Relaxed structures from a DFT study of interstitial H in amorphous InGaZnO4

They can include metastable forms and reference structures, such as a clean host or a free molecule. Learned potentials proposed many of the starting structures, and made any amorphous part.

A periodic cell (Ga24HIn24O96Zn24, charge +1), relaxed in r2SCAN:
169
Lattice="12.9591 0 0 0 12.9591 0 0 0 12.9591" pbc="T T T"
O 7.544 0.422 0.148
O 10.393 0.629 0.22
Zn 1.168 10.185 0.189
O 3.32 5.765 0.275
In 5.355 6.185 0.376
Zn 11.272 9.785 0.487
In 10.234 2.663 0.583
Zn 8.768 8.306 0.777
In 12.014 6.914 0.956
O 0.434 0.968 1.097
O 2.77 9.716 1.15
Zn 11.83 12.746 1.079
O 9.657 4.541 1.246
O 7.666 6.805 1.199
O 12.606 10.978 1.251
O 6.637 2.573 1.503
O 10.475 8.339 1.548
In 2.507 4.304 1.564
In 4.345 11.061 1.58
O 3.481 12.934 1.631
O 6.054 9.599 1.689
O 8.932 11.396 1.7
Ga 7.072 0.84 1.887
O 3.969 2.927 2.045
Zn 1.622 12.683 2.039
O 5.559 5.369 2.244
O 0.8 7.053 2.24
Ga 7.334 10.81 2.342
O 0.608 3.97 2.413
O 6.157 12.28 2.453
O 10.924 2.513 2.613
In 2.256 8.398 2.628
Ga 5.605 3.568 2.651
Ga 3.648 1.343 2.864
O 11.483 6.019 2.952
Ga 7.675 6.344 2.999
O 8.47 0.975 3.08
In 12.87 2.048 3.062
O 4.095 7.679 3.08
O 11.707 12.605 3.124
Ga 12.512 10.93 3.179
Zn 9.828 12.516 3.186
In 10.177 4.349 3.3
Ga 0.383 5.589 3.273
O 1.369 11.219 3.251
O 1.897 1.255 3.504
O 2.805 5.219 3.535
O 8.134 4.659 3.649
Zn 10.618 7.87 3.619
Ga 4.563 5.984 3.818
In 5.473 9.014 3.868
O 11.905 9.399 3.942
O 4.184 10.728 3.863
O 7.335 10.024 3.976
O 5.03 1.307 4.1
O 6.314 6.984 4.115
O 8.796 7.385 4.151
O 5.37 4.115 4.446
Zn 5.203 12.334 4.415
O 2.022 8.96 4.682
Ga 2.347 10.894 4.796
In 8.085 1.104 5.049
O 0.52 5.526 5.099
O 9.469 12.099 5.147
O 12.906 1.77 5.156
Zn 7.175 4.516 5.294
Ga 1.714 1.175 5.443
O 10.839 4.104 5.369
O 3.01 12.571 5.402
Zn 8.138 10.732 5.518
In 2.388 4.712 5.592
O 11.289 7.28 5.598
Ga 7.419 7.691 5.56
O 4.045 6.181 5.712
O 6.783 12.481 5.682
In 12.881 8.947 5.775
In 4.889 2.561 5.91
O 2.765 2.684 5.88
Ga 11.821 5.532 5.935
O 0.654 10.951 5.923
O 7.088 2.665 6.022
O 5.809 8.742 6.035
Zn 11.437 2.381 6.214
In 3.108 7.972 6.25
O 8.584 8.979 6.476
O 9.588 1.507 6.559
O 7.097 6.046 6.565
Ga 10.194 8.061 6.883
Ga 9.934 12.609 6.86
O 3.175 10.081 6.985
O 1.218 7.987 7.144
O 11.361 9.437 7.245
O 1.372 0.415 7.269
Ga 0.144 11.928 7.348
O 4.804 1.023 7.418
Ga 5.356 5.991 7.386
O 4.851 4.171 7.529
H 2.405 9.884 7.548
In 3.405 12.306 7.451
Ga 6.399 12.783 7.472
Zn 8.117 2.449 7.699
O 2.087 5.093 7.693
O 12.186 5.52 7.725
O 11.524 12.778 7.679
O 5.31 11.441 7.943
O 8.669 11.759 7.937
O 4.279 7.441 8.002
O 12.428 2.504 8.13
In 5.347 9.399 8.058
O 9.625 6.892 8.156
Zn 8.098 5.745 8.437
Zn 8.573 9.829 8.36
O 7.146 1.003 8.646
Zn 1.35 1.797 8.648
In 0.855 6.59 8.617
Ga 3.361 4.215 8.661
O 8.366 3.882 8.864
Ga 12.175 4.129 8.883
O 0.155 11.049 9.035
Zn 11.855 9.571 9.114
O 6.256 6.116 9.158
O 7.05 9.12 9.233
Zn 11.609 1.043 9.259
O 2.988 2.529 9.266
O 2.711 12.309 9.383
In 4.936 1.587 9.522
Zn 8.535 0.04 9.612
O 9.856 1.464 9.802
O 12.304 7.734 9.784
O 9.932 9.327 9.812
O 4.128 9.45 9.843
O 10.8 4.466 10.092
In 10.341 7.045 10.137
Ga 9.382 3.209 10.231
O 0.452 4.667 10.168
O 3.876 5.179 10.199
In 4.03 7.405 10.153
Ga 1.098 12.064 10.243
O 0.341 0.842 10.402
Zn 5.94 4.674 10.406
O 1.986 7.077 10.403
Zn 7.05 7.64 10.448
O 5.077 12.884 10.655
O 5.95 2.812 10.758
O 8.487 6.435 10.788
In 3.837 11.219 10.841
O 8.194 11.834 11.117
Ga 9.027 10.151 11.177
Zn 0.483 7.68 11.419
In 2.191 5.121 11.543
Ga 12.032 4.841 11.631
O 1.824 11.3 11.723
O 5.446 7.624 11.782
Zn 6.378 12.451 11.9
O 8.793 3.25 11.969
In 0.64 1.974 12.239
O 10.784 6.231 12.185
O 7.945 9.077 12.207
O 11.89 3.135 12.315
O 6.575 4.884 12.309
O 10.281 10.906 12.298
Zn 6.806 2.868 12.484
O 0.373 5.877 12.526
O 5.13 10.989 12.526
O 2.094 3.32 12.599
In 8.641 5.415 12.639
Zn 6.022 9.286 12.655
O 12.825 8.704 12.837
Ga 9.117 12.303 12.922

A periodic cell (Ga24HIn24O96Zn24, charge +1), relaxed in HSE06:
169
Lattice="12.9591 0 0 0 12.9591 0 0 0 12.9591" pbc="T T T"
O 7.524 0.424 0.15
O 10.377 0.632 0.245
Zn 1.177 10.177 0.185
O 3.326 5.746 0.254
In 5.35 6.16 0.35
Zn 11.295 9.795 0.473
In 10.253 2.665 0.573
Zn 8.78 8.297 0.774
In 12.034 6.929 0.943
O 0.427 0.979 1.106
Zn 11.824 12.756 1.107
O 9.646 4.515 1.238
O 7.691 6.793 1.202
O 2.755 9.721 1.189
O 12.622 10.982 1.252
O 6.625 2.576 1.507
O 10.498 8.34 1.528
In 2.522 4.308 1.553
In 4.33 11.058 1.582
O 3.471 12.923 1.646
O 6.027 9.616 1.698
O 8.894 11.404 1.7
Ga 7.076 0.85 1.89
O 3.961 2.922 2.035
Zn 1.612 12.692 2.062
O 5.535 5.378 2.225
O 0.806 7.067 2.243
Ga 7.301 10.825 2.344
O 0.635 3.984 2.403
O 6.143 12.301 2.452
O 10.959 2.533 2.594
Ga 5.587 3.582 2.634
In 2.259 8.397 2.654
Ga 3.646 1.343 2.861
O 11.493 6.014 2.926
Ga 7.697 6.369 3.004
O 8.455 0.977 3.101
In 12.895 2.086 3.062
O 4.09 7.696 3.113
O 11.672 12.566 3.125
Ga 12.506 10.919 3.175
Zn 9.797 12.493 3.197
In 10.191 4.349 3.281
Ga 0.389 5.596 3.258
O 1.349 11.237 3.28
O 1.9 1.27 3.504
O 2.821 5.218 3.528
Zn 10.633 7.869 3.612
O 8.173 4.698 3.658
Ga 4.567 5.996 3.813
In 5.464 9.025 3.887
O 4.18 10.733 3.87
O 11.92 9.392 3.958
O 7.305 10.05 3.98
O 5.002 1.308 4.114
O 6.319 6.991 4.104
O 8.794 7.429 4.142
O 5.376 4.114 4.43
Zn 5.213 12.336 4.405
O 2.026 8.965 4.695
Ga 2.34 10.895 4.804
In 8.078 1.095 5.062
O 12.915 1.77 5.141
O 0.529 5.51 5.079
O 9.454 12.085 5.159
O 10.861 4.102 5.346
Zn 7.175 4.507 5.273
Ga 1.72 1.185 5.443
O 2.988 12.568 5.418
Zn 8.145 10.707 5.524
In 2.399 4.724 5.58
O 11.291 7.264 5.6
Ga 7.421 7.694 5.556
O 4.039 6.197 5.708
O 6.776 12.498 5.695
In 12.879 8.954 5.79
In 4.885 2.566 5.904
O 2.77 2.701 5.865
Ga 11.839 5.522 5.923
O 7.078 2.659 6.016
O 5.83 8.747 6.038
O 0.668 10.935 5.963
Zn 11.44 2.375 6.202
In 3.098 7.968 6.263
O 9.581 1.495 6.547
O 7.099 6.046 6.55
O 8.597 8.96 6.485
Ga 10.202 8.037 6.886
Ga 9.935 12.603 6.86
O 3.18 10.062 6.995
O 1.213 7.97 7.136
O 1.374 0.427 7.275
O 11.365 9.407 7.254
O 4.784 1.037 7.433
Ga 5.369 5.997 7.383
Ga 0.151 11.941 7.359
In 3.395 12.303 7.45
O 4.845 4.186 7.512
Ga 6.356 12.805 7.466
H 2.411 9.878 7.555
Zn 8.104 2.431 7.699
O 2.093 5.104 7.68
O 12.197 5.508 7.713
O 11.534 12.8 7.65
O 5.293 11.441 7.921
O 4.298 7.443 8.004
O 8.717 11.736 7.955
O 12.429 2.511 8.141
In 5.351 9.403 8.057
O 9.63 6.891 8.178
Zn 8.113 5.72 8.403
Zn 8.584 9.81 8.37
O 7.146 0.981 8.638
Ga 3.363 4.228 8.646
In 0.849 6.584 8.609
Zn 1.349 1.802 8.66
O 8.397 3.866 8.85
Ga 12.175 4.134 8.886
O 6.285 6.096 9.144
Zn 11.846 9.572 9.12
O 0.123 11.077 9.052
O 7.043 9.113 9.225
Zn 11.614 1.04 9.253
O 2.992 2.546 9.259
O 2.701 12.286 9.373
In 4.907 1.581 9.541
Zn 8.544 0.021 9.599
O 9.863 1.451 9.81
O 12.293 7.724 9.777
O 9.927 9.324 9.844
O 4.139 9.45 9.844
O 10.81 4.449 10.098
In 4.014 7.416 10.146
Ga 9.395 3.196 10.227
O 0.453 4.68 10.164
O 3.872 5.192 10.187
In 10.334 7.057 10.154
Ga 1.097 12.066 10.249
O 0.353 0.845 10.424
Zn 5.93 4.668 10.403
O 1.985 7.074 10.383
Zn 7.041 7.621 10.43
O 5.056 12.878 10.657
O 5.935 2.804 10.75
O 8.5 6.466 10.837
In 3.83 11.212 10.835
O 8.19 11.837 11.128
Ga 9.02 10.158 11.199
Zn 0.471 7.658 11.403
In 2.191 5.117 11.531
Ga 12.039 4.841 11.63
O 1.833 11.284 11.709
O 5.43 7.612 11.777
Zn 6.365 12.43 11.899
O 8.802 3.247 11.96
O 10.805 6.226 12.184
O 7.937 9.101 12.234
In 0.642 1.977 12.255
O 11.905 3.138 12.317
O 6.582 4.878 12.303
O 10.268 10.916 12.315
Zn 6.818 2.859 12.472
O 0.384 5.878 12.52
O 5.106 10.979 12.525
O 2.087 3.325 12.587
In 8.643 5.402 12.645
Zn 6.012 9.279 12.662
O 12.836 8.703 12.819
Ga 9.102 12.312 12.931

A periodic cell (Ga24HIn24O96Zn24, charge -1), relaxed in r2SCAN:
169
Lattice="12.9591 0 0 0 12.9591 0 0 0 12.9591" pbc="T T T"
O 7.573 0.415 0.139
O 10.401 0.607 0.214
Zn 1.148 10.204 0.226
O 3.327 5.75 0.273
Zn 11.256 9.818 0.471
In 10.188 2.641 0.588
In 5.308 6.334 0.576
Zn 8.746 8.344 0.829
In 12.014 6.944 0.938
O 0.394 0.958 1.14
O 2.745 9.701 1.151
Zn 11.774 12.749 1.21
O 9.535 4.48 1.291
O 7.656 6.843 1.253
O 12.59 10.972 1.293
O 6.677 2.558 1.526
O 10.481 8.354 1.533
In 4.303 11.089 1.529
O 3.455 0.027 1.567
In 2.53 4.328 1.577
O 6.032 9.622 1.61
O 8.925 11.352 1.654
Ga 7.111 0.822 1.881
O 4.034 2.989 2.019
Zn 1.622 12.71 2.099
O 0.812 7.016 2.198
O 5.766 5.333 2.348
Ga 7.299 10.824 2.283
O 0.634 3.99 2.388
O 6.141 12.295 2.408
O 10.942 2.524 2.595
O 4.311 7.508 2.581
In 2.384 8.257 2.578
Ga 5.672 3.529 2.727
Ga 3.672 1.389 2.796
O 11.457 5.994 2.913
Ga 7.6 6.274 3.038
O 8.478 0.897 3.113
In 12.891 2.103 3.06
Ga 0.336 5.592 3.246
Ga 12.539 10.897 3.245
O 11.608 12.511 3.203
In 10.149 4.327 3.321
O 1.368 11.294 3.325
Zn 9.738 12.312 3.279
O 1.932 1.361 3.461
O 2.878 5.282 3.528
Zn 10.593 7.865 3.629
O 8.128 4.613 3.739
In 5.474 8.999 3.733
O 4.168 10.752 3.706
Ga 4.629 6 3.858
O 7.365 9.959 3.864
O 5.059 1.362 4.042
O 11.845 9.372 3.952
O 8.806 7.306 4.129
O 6.313 7.038 4.229
Zn 5.026 12.371 4.418
O 5.383 4.102 4.509
O 1.879 8.873 4.529
Ga 2.406 10.819 4.845
O 0.525 5.388 5.05
H 4.354 8.473 5.027
In 7.992 0.993 5.066
O 12.921 1.728 5.131
O 9.228 11.952 5.197
O 3.039 12.661 5.33
Ga 1.747 1.17 5.412
O 10.847 4.01 5.371
Zn 7.183 4.48 5.389
In 2.433 4.756 5.596
O 11.354 7.156 5.576
Ga 7.578 7.723 5.596
Zn 7.755 10.616 5.623
In 12.929 8.888 5.719
O 6.591 12.46 5.727
O 4.066 6.153 5.757
In 4.862 2.542 5.932
O 2.752 2.71 5.887
Ga 11.863 5.414 5.932
O 0.56 10.939 5.854
O 7.061 2.599 6.05
Zn 11.426 2.258 6.206
O 6.422 9.173 6.228
In 3.108 8.142 6.273
O 9.551 1.408 6.529
O 8.886 8.832 6.492
O 3.229 10.262 6.531
O 7.12 6.06 6.605
Ga 9.878 12.493 6.837
Ga 10.381 7.882 6.971
O 1.234 7.859 7.069
O 1.351 0.362 7.242
O 11.533 9.266 7.319
Ga 0.115 11.867 7.319
Ga 5.347 5.994 7.361
In 3.316 12.161 7.417
O 4.7 1.021 7.457
Ga 6.238 12.808 7.51
O 4.873 4.157 7.57
O 11.501 12.768 7.586
Zn 8.138 2.377 7.7
O 2.094 5.077 7.706
O 12.218 5.446 7.721
O 4.399 7.547 7.955
O 8.732 11.659 8.019
O 12.423 2.451 8.128
In 5.504 9.447 8.121
O 9.702 6.753 8.236
O 5.24 11.481 8.191
Zn 8.68 9.684 8.279
Zn 8.085 5.713 8.485
O 7.119 0.963 8.649
Zn 1.37 1.713 8.643
In 0.86 6.567 8.613
Ga 3.359 4.202 8.663
O 8.399 3.836 8.834
Ga 12.189 4.072 8.901
O 0.077 11.091 9.064
Zn 11.582 0.985 9.218
O 6.242 6.133 9.19
Zn 11.901 9.526 9.182
O 2.949 2.54 9.303
O 7.184 9.179 9.378
O 2.667 12.351 9.385
In 4.896 1.622 9.55
Zn 8.526 12.933 9.582
O 9.838 1.422 9.805
O 12.327 7.666 9.819
O 9.98 9.249 9.846
O 4.188 9.461 9.848
O 10.817 4.397 10.119
In 4.059 7.414 10.119
Ga 9.367 3.175 10.239
O 0.46 4.624 10.187
O 3.865 5.186 10.191
In 10.344 7.019 10.212
Ga 1.07 12.061 10.261
O 0.306 0.836 10.427
O 2.015 7.079 10.388
Zn 5.884 4.744 10.509
Zn 7.056 7.627 10.513
O 4.974 0.047 10.795
O 5.944 2.86 10.766
O 8.472 6.381 10.822
In 3.836 11.256 10.789
Ga 8.953 10.11 11.114
O 8.146 11.81 11.114
Zn 0.532 7.682 11.427
In 2.199 5.103 11.545
Ga 12.037 4.817 11.646
O 1.815 11.268 11.713
O 5.42 7.614 11.805
Zn 6.362 12.479 11.906
O 8.752 3.253 11.968
O 10.769 6.18 12.226
O 7.931 9.046 12.219
O 10.242 10.87 12.235
In 0.613 1.954 12.272
O 11.88 3.136 12.38
O 6.477 4.943 12.418
Zn 6.745 2.923 12.519
O 0.379 5.885 12.506
O 5.107 11.003 12.484
O 2.074 3.306 12.618
Zn 5.994 9.306 12.597
In 8.567 5.412 12.694
O 12.809 8.717 12.809
Ga 9.126 12.275 12.887

A periodic cell (Ga24HIn24O96Zn24, charge -1), relaxed in HSE06:
169
Lattice="12.9591 0 0 0 12.9591 0 0 0 12.9591" pbc="T T T"
O 7.54 0.413 0.144
O 10.364 0.577 0.235
Zn 1.128 10.201 0.206
O 3.358 5.722 0.253
Zn 11.254 9.807 0.426
In 5.354 6.227 0.484
In 10.216 2.612 0.576
Zn 8.75 8.321 0.806
In 12.031 6.942 0.923
O 0.375 0.96 1.142
O 7.671 6.805 1.233
O 2.715 9.718 1.161
Zn 11.76 12.743 1.227
O 9.55 4.435 1.272
O 12.571 10.958 1.28
O 6.665 2.567 1.529
O 10.491 8.331 1.497
In 4.269 11.098 1.539
O 3.436 0.032 1.575
In 2.541 4.334 1.567
O 5.98 9.626 1.636
O 8.856 11.345 1.673
Ga 7.094 0.829 1.887
O 4.034 2.993 1.992
Zn 1.607 12.729 2.122
O 0.808 7.018 2.199
O 0.646 4 2.35
O 5.717 5.376 2.329
Ga 7.24 10.825 2.314
O 6.108 12.313 2.413
O 10.962 2.527 2.586
In 2.318 8.314 2.596
Ga 5.656 3.563 2.702
O 4.208 7.558 2.735
Ga 3.667 1.406 2.784
O 11.463 5.973 2.889
Ga 7.602 6.326 3.039
O 8.447 0.902 3.13
In 12.908 2.142 3.052
Ga 0.341 5.584 3.23
Ga 12.515 10.879 3.235
O 11.559 12.462 3.197
In 10.151 4.321 3.297
O 1.338 11.297 3.322
Zn 9.691 12.298 3.282
O 1.931 1.389 3.451
O 2.881 5.237 3.531
Zn 10.614 7.849 3.62
O 8.148 4.671 3.722
In 5.405 9.006 3.74
O 4.128 10.77 3.709
Ga 4.6 6.024 3.861
O 11.886 9.332 3.944
O 7.27 9.986 3.909
O 5.027 1.379 4.047
O 8.799 7.372 4.094
O 6.315 7.07 4.231
Zn 5.003 12.387 4.409
O 5.39 4.118 4.486
O 1.898 8.891 4.554
Ga 2.363 10.851 4.853
O 0.532 5.343 5.024
In 7.981 1.007 5.075
O 12.929 1.737 5.11
O 9.196 11.962 5.208
O 10.851 4.001 5.347
H 4.555 8.638 5.28
O 3.017 12.687 5.329
Ga 1.753 1.2 5.406
Zn 7.18 4.5 5.358
In 2.443 4.781 5.6
O 11.376 7.119 5.565
Ga 7.602 7.761 5.593
Zn 7.708 10.669 5.646
In 12.946 8.892 5.728
O 6.569 12.502 5.728
O 4.053 6.2 5.752
O 0.497 10.957 5.831
In 4.862 2.56 5.917
O 2.762 2.735 5.882
Ga 11.884 5.385 5.914
O 7.052 2.616 6.04
Zn 11.424 2.249 6.189
In 3.138 8.199 6.287
O 6.538 9.207 6.379
O 9.535 1.41 6.52
O 8.958 8.767 6.501
O 7.131 6.077 6.59
O 3.11 10.31 6.55
Ga 9.869 12.502 6.835
O 1.267 7.842 7.045
Ga 10.431 7.814 6.983
O 1.35 0.375 7.244
Ga 5.366 6.029 7.348
O 11.576 9.197 7.335
Ga 0.108 11.889 7.303
In 3.3 12.179 7.414
O 4.685 1.045 7.468
O 4.876 4.199 7.545
Ga 6.201 12.828 7.505
O 11.501 12.797 7.551
Zn 8.113 2.374 7.702
O 2.103 5.084 7.704
O 12.246 5.434 7.703
O 4.444 7.579 7.976
O 8.78 11.63 8.026
O 12.43 2.461 8.13
O 5.221 11.471 8.144
In 5.588 9.46 8.224
Zn 8.733 9.649 8.248
O 9.743 6.716 8.269
Zn 8.111 5.699 8.453
O 7.128 0.937 8.632
Zn 1.361 1.736 8.637
Ga 3.376 4.216 8.648
In 0.87 6.578 8.591
O 8.403 3.823 8.844
Ga 12.204 4.081 8.899
O 0.054 11.12 9.051
Zn 11.59 0.988 9.206
O 6.286 6.141 9.188
Zn 11.905 9.528 9.19
O 2.952 2.558 9.287
O 2.668 12.337 9.382
O 7.28 9.227 9.477
In 4.848 1.599 9.57
Zn 8.529 12.91 9.573
O 9.844 1.401 9.797
O 12.346 7.651 9.812
O 10 9.236 9.871
O 4.256 9.454 9.906
O 10.842 4.358 10.121
In 4.064 7.405 10.116
Ga 9.392 3.153 10.228
O 0.473 4.619 10.189
O 3.884 5.183 10.184
In 10.363 7.037 10.232
Ga 1.066 12.07 10.242
O 0.318 0.841 10.441
O 2.034 7.066 10.365
Zn 5.917 4.705 10.456
Zn 7.075 7.609 10.549
O 5.929 2.826 10.746
O 4.956 0.018 10.785
In 3.808 11.245 10.805
O 8.514 6.403 10.875
Ga 8.865 10.083 11.075
O 8.113 11.81 11.116
Zn 0.539 7.641 11.417
In 2.215 5.086 11.53
Ga 12.064 4.799 11.644
O 1.799 11.25 11.683
O 5.414 7.583 11.807
Zn 6.338 12.451 11.911
O 8.78 3.221 11.956
O 10.816 6.16 12.217
O 7.883 9.044 12.24
O 10.158 10.826 12.24
In 0.626 1.949 12.283
O 11.902 3.122 12.383
O 6.533 4.891 12.37
Zn 6.786 2.87 12.489
O 0.411 5.869 12.505
O 5.068 10.994 12.502
O 2.081 3.3 12.604
Zn 5.952 9.289 12.627
In 8.606 5.375 12.69
O 12.815 8.702 12.786
Ga 9.088 12.247 12.894

A periodic cell (Ga24HIn24O96Zn24, charge +1), relaxed in r2SCAN:
169
Lattice="12.9591 0 0 0 12.9591 0 0 0 12.9591" pbc="T T T"
O 7.582 0.43 0.155
O 10.442 0.624 0.227
Zn 1.167 10.185 0.226
O 3.336 5.761 0.267
In 5.364 6.188 0.373
Zn 11.284 9.798 0.518
In 10.246 2.657 0.589
Zn 8.775 8.281 0.787
In 12.025 6.917 0.947
O 0.461 0.943 1.137
O 2.785 9.7 1.139
Zn 11.848 12.738 1.144
O 7.652 6.791 1.181
O 9.628 4.52 1.26
O 12.626 10.962 1.309
O 6.645 2.562 1.507
O 10.484 8.332 1.543
In 2.527 4.308 1.574
In 4.364 11.038 1.586
O 3.486 12.91 1.623
O 6.091 9.594 1.656
O 8.97 11.397 1.687
Ga 7.094 0.834 1.898
O 3.985 2.925 2.041
Zn 1.643 12.64 2.116
O 5.592 5.356 2.243
O 0.818 7.031 2.218
Ga 7.363 10.816 2.315
O 0.634 3.969 2.421
O 6.173 12.268 2.434
O 10.951 2.508 2.61
In 2.277 8.381 2.63
Ga 5.618 3.557 2.667
Ga 3.669 1.331 2.841
O 11.484 6.005 2.942
Ga 7.649 6.275 2.974
O 4.141 7.677 3.024
O 8.473 0.944 3.116
In 12.9 2.052 3.078
Ga 12.559 10.914 3.245
Zn 9.84 12.486 3.218
O 11.72 12.579 3.179
In 10.174 4.33 3.308
Ga 0.377 5.588 3.27
O 1.418 11.178 3.337
O 1.926 1.256 3.508
O 2.84 5.228 3.543
Zn 10.627 7.854 3.623
O 8.122 4.603 3.653
Ga 4.581 6.001 3.825
In 5.526 8.994 3.849
O 4.217 10.687 3.809
O 7.414 9.978 3.914
O 11.876 9.395 3.971
O 5.056 1.297 4.083
O 6.329 6.947 4.116
O 8.815 7.309 4.118
Zn 5.13 12.321 4.441
O 5.362 4.108 4.463
O 1.947 8.867 4.665
Ga 2.446 10.795 4.905
In 8.039 1.013 5.081
O 0.526 5.5 5.093
O 12.929 1.744 5.165
O 9.42 12.064 5.171
Zn 7.173 4.462 5.305
Ga 1.743 1.142 5.45
O 10.848 4.069 5.367
O 3.052 12.579 5.391
Ga 7.504 7.635 5.529
Zn 8.123 10.65 5.516
In 2.413 4.726 5.59
O 11.29 7.245 5.608
O 4.041 6.26 5.731
O 6.716 12.385 5.732
In 12.879 8.926 5.784
In 4.873 2.524 5.911
O 2.76 2.685 5.893
Ga 11.831 5.498 5.934
O 7.066 2.607 6.034
O 6.007 8.769 5.963
O 0.683 10.909 5.958
Zn 11.434 2.33 6.203
In 3.012 8.042 6.324
O 8.64 8.935 6.486
O 9.573 1.462 6.57
O 7.107 6.014 6.564
O 3.441 10.114 6.645
Ga 10.231 8.029 6.918
Ga 9.927 12.561 6.879
O 1.152 7.956 7.2
O 1.385 0.361 7.278
Ga 5.335 6.007 7.323
O 11.379 9.415 7.271
O 4.765 0.974 7.426
Ga 0.148 11.876 7.373
In 3.375 12.169 7.448
O 4.844 4.178 7.499
Ga 6.338 12.752 7.508
Zn 8.116 2.407 7.706
O 2.108 5.105 7.689
O 12.175 5.481 7.726
O 11.533 12.759 7.664
In 5.345 9.457 7.833
O 4.32 7.521 8
O 8.683 11.714 7.976
O 12.434 2.472 8.13
O 9.622 6.861 8.177
O 5.298 11.465 8.233
Zn 8.08 5.72 8.426
Zn 8.518 9.778 8.372
Zn 1.357 1.759 8.631
Ga 3.361 4.182 8.638
In 0.834 6.542 8.65
O 7.126 0.97 8.661
O 8.355 3.859 8.86
Ga 12.167 4.091 8.883
O 6.207 6.115 9.148
Zn 11.845 9.538 9.138
O 0.105 11.043 9.089
O 6.92 9.115 9.188
Zn 11.604 1.017 9.253
O 2.986 2.505 9.255
H 2.971 9.505 9.391
O 2.678 12.242 9.395
In 4.94 1.583 9.514
Zn 8.538 0.007 9.605
O 9.849 1.442 9.799
O 12.301 7.71 9.819
O 9.892 9.29 9.811
O 3.829 9.479 9.844
O 10.8 4.432 10.099
In 4.114 7.281 10.104
Ga 9.37 3.185 10.231
O 0.452 4.678 10.151
O 3.874 5.113 10.197
In 10.337 7.015 10.152
Ga 1.055 12.065 10.272
O 0.334 0.847 10.418
Zn 5.975 4.647 10.384
O 2.038 7.086 10.391
Zn 7.076 7.648 10.404
O 6.007 2.798 10.727
O 8.468 6.406 10.772
O 4.984 0.076 10.857
In 3.8 11.357 10.946
O 8.194 11.819 11.133
Ga 9.056 10.149 11.195
Zn 0.529 7.681 11.425
In 2.194 5.105 11.544
Ga 12.036 4.83 11.629
O 5.439 7.638 11.732
O 1.793 11.346 11.773
Zn 6.404 12.456 11.912
O 8.796 3.237 11.972
O 10.774 6.204 12.193
O 7.972 9.043 12.191
In 0.645 1.949 12.278
O 11.909 3.135 12.333
O 6.564 4.876 12.3
O 10.317 10.91 12.291
Zn 6.801 2.851 12.486
O 0.379 5.883 12.504
O 5.152 10.953 12.494
O 2.09 3.317 12.612
In 8.634 5.392 12.634
Zn 6.063 9.265 12.654
O 12.831 8.708 12.828
Ga 9.154 12.312 12.927
